Relaxed crystal structures

Mg11Fe4O15 (Immm), relaxed in r2SCAN:
{"group": "Immm", "cell": {"a": 2.978, "b": 15.06, "c": 12.685}, "sites": [["Mg", "2a", 0, 0, 0], ["Mg", "4g", 0, 0.4005, 0], ["Mg", "8l", 0, 0.201, 0.3345], ["Mg", "8l", 0, 0.4, 0.333], ["Fe", "4g", 0, 0.1998, 0], ["Fe", "4i", 0, 0, 0.3326], ["O", "2c", 0.5, 0.5, 0], ["O", "4h", 0, 0.1959, 0.5], ["O", "4h", 0, 0.4037, 0.5], ["O", "4i", 0, 0, 0.1653], ["O", "8l", 0, 0.1993, 0.1683], ["O", "8l", 0, 0.3956, 0.1667]]}

FeO (C2/m), relaxed in r2SCAN:
{"group": "C2/m", "cell": {"a": 5, "b": 3, "c": 3.042, "beta": 121.38}, "sites": [["Fe", "2a", 0, 0, 0], ["O", "2d", 0, 0.5, 0.5]]}

Mg9Zn8Mn8O25 (I4/mmm), relaxed in r2SCAN:
{"group": "I4/mmm", "cell": {"a": 15.207, "c": 4.299}, "sites": [["Mg", "2a", 0, 0, 0], ["Mg", "8h", 0.4008, 0.4008, 0], ["Mg", "8i", 0.4011, 0, 0], ["Zn", "16l", 0.1981, 0.402, 0], ["Mn", "8h", 0.2004, 0.2004, 0], ["Mn", "8i", 0.2007, 0, 0], ["O", "2b", 0, 0, 0.5], ["O", "8h", 0.0975, 0.0975, 0], ["O", "8h", 0.3038, 0.3038, 0], ["O", "8j", 0.3016, 0.5, 0], ["O", "8j", 0.0973, 0.5, 0], ["O", "16l", 0.3054, 0.0992, 0]]}

Mg7V8O15 (Immm), relaxed in r2SCAN:
{"group": "Immm", "cell": {"a": 2.98, "b": 15.165, "c": 12.785}, "sites": [["Mg", "2a", 0, 0, 0], ["Mg", "4i", 0, 0, 0.3328], ["Mg", "8l", 0, 0.1992, 0.3336], ["V", "4g", 0, 0.1984, 0], ["V", "4g", 0, 0.3999, 0], ["V", "8l", 0, 0.3987, 0.3342], ["O", "2c", 0.5, 0.5, 0], ["O", "4h", 0, 0.2009, 0.5], ["O", "4h", 0, 0.4047, 0.5], ["O", "4i", 0, 0, 0.1669], ["O", "8l", 0, 0.2047, 0.1689], ["O", "8l", 0, 0.4006, 0.1671]]}

La2MgTiO6 (P21/c), relaxed in PBEsol:
{"group": "P2_1/n", "cell": {"a": 5.525, "b": 5.575, "c": 7.823, "beta": 90.1}, "sites": [["La", "4e", 0.9922, 0.0368, 0.2494], ["Mg", "2c", 0, 0.5, 0], ["Ti", "2b", 0.5, 0, 0], ["O", "4e", 0.0806, 0.4801, 0.2572], ["O", "4e", 0.7051, 0.2812, 0.0441], ["O", "4e", 0.7205, 0.2944, 0.4581]]}

Ac2MgGeO6 (R-3), relaxed in r2SCAN:
{"group": "R-3", "cell": {"a": 5.581, "c": 13.633}, "sites": [["Ac", "6c", 0, 0, 0.2499], ["Mg", "3b", 0, 0, 0.5], ["Ge", "3a", 0, 0, 0], ["O", "18f", 0.137, 0.3203, 0.0803]]}

Ac2MgGeO6 (R-3), relaxed in SCAN:
{"group": "R-3", "cell": {"a": 5.575, "c": 13.593}, "sites": [["Ac", "6c", 0, 0, 0.2499], ["Mg", "3b", 0, 0, 0.5], ["Ge", "3a", 0, 0, 0], ["O", "18f", 0.1303, 0.3205, 0.0805]]}

La2MgSiO6 (R-3), relaxed in HSEsol:
{"group": "R-3", "cell": {"a": 5.351, "c": 13.003}, "sites": [["La", "6c", 0, 0, 0.2498], ["Mg", "3b", 0, 0, 0.5], ["Si", "3a", 0, 0, 0], ["O", "18f", 0.1172, 0.3114, 0.0787]]}
